Relaxed structures: InAs0.9375Sb0.0625/In0.8125Al0.0625Ga0.125As on InAs(001)

Each layer is strained to the substrate's lattice, and an alloy is one quasirandom cell.

A superlattice of the two layers (Al2As47Ga3In43Sb), relaxed in r2SCAN:
96
Lattice="8.6069 0 0 0 8.6069 0 0 0 36.1779" pbc="T T T"
In 8.59 0.021 0.731
In 4.32 0.021 0.782
In 4.321 4.285 0.791
In 8.589 4.287 0.777
As 2.141 0.017 2.268
As 2.15 4.288 2.287
As 6.457 4.309 2.326
As 6.467 8.603 2.306
In 2.161 2.148 3.821
In 6.448 2.148 3.829
In 2.149 6.46 3.8
In 6.459 6.461 3.846
As 0.003 2.151 5.323
As 4.302 2.15 5.366
As 0.013 6.456 5.359
As 4.292 6.458 5.358
In 0.004 0.023 6.86
In 0.004 4.281 6.861
In 4.301 4.306 6.897
In 4.301 8.605 6.897
As 2.134 0.023 8.407
As 6.475 0.022 8.402
As 2.133 4.28 8.412
As 6.476 4.282 8.407
In 2.059 6.459 9.891
In 6.549 6.459 9.89
In 2.146 2.148 9.981
In 6.464 2.148 9.98
As 0.003 2.139 11.528
As 4.303 2.146 11.511
As 0.001 6.468 11.523
Sb 4.304 6.459 11.506
In 0.005 4.303 13.042
In 0.004 0 13.092
In 4.301 0.085 13.139
In 4.301 4.216 13.123
As 6.456 0.015 14.646
As 2.133 4.296 14.611
As 6.476 4.286 14.596
As 2.153 0.005 14.66
In 6.43 6.43 16.13
In 2.152 2.174 16.163
In 6.457 2.174 16.161
In 2.179 6.431 16.172
As 8.587 6.454 17.642
As 0.001 2.152 17.657
As 4.304 2.255 17.704
As 4.327 6.347 17.737
In 4.324 0.013 19.14
In 8.583 0.001 19.159
Ga 4.323 4.283 19.153
In 8.586 4.301 19.158
As 2.251 4.317 20.543
As 6.355 4.208 20.622
As 2.155 8.587 20.624
As 6.447 0.096 20.703
In 2.166 2.168 22.071
Al 6.432 2.166 22.071
In 2.176 6.433 22.13
In 6.433 6.438 22.087
As 4.404 2.151 23.498
As 8.5 2.165 23.466
As 8.585 6.449 23.606
As 4.327 6.457 23.648
In 4.34 0.049 25.094
In 8.561 0.048 25.081
In 4.343 4.257 25.085
In 8.563 4.262 25.072
As 2.147 4.293 26.534
As 2.156 0.009 26.565
As 6.442 0.107 26.687
As 6.456 4.205 26.657
In 2.165 2.168 28.07
Ga 6.436 2.176 28.082
In 2.174 6.435 28.079
In 6.44 6.442 28.084
As 8.505 2.154 29.45
As 4.399 2.242 29.528
As 4.319 6.354 29.649
As 8.601 6.459 29.568
In 4.345 0.034 31.019
In 8.56 0.044 31.024
Ga 4.351 4.257 31.011
In 8.569 4.266 31.019
As 2.258 4.274 32.372
As 2.151 0.02 32.467
As 6.357 4.2 32.508
As 6.45 0.102 32.605
In 2.18 6.426 33.914
In 2.173 2.174 33.964
Al 6.431 2.172 33.971
In 6.432 6.43 33.968
As 4.405 2.157 35.406
As 8.505 2.179 35.359
As 0.015 6.434 35.431
As 4.291 6.452 35.483
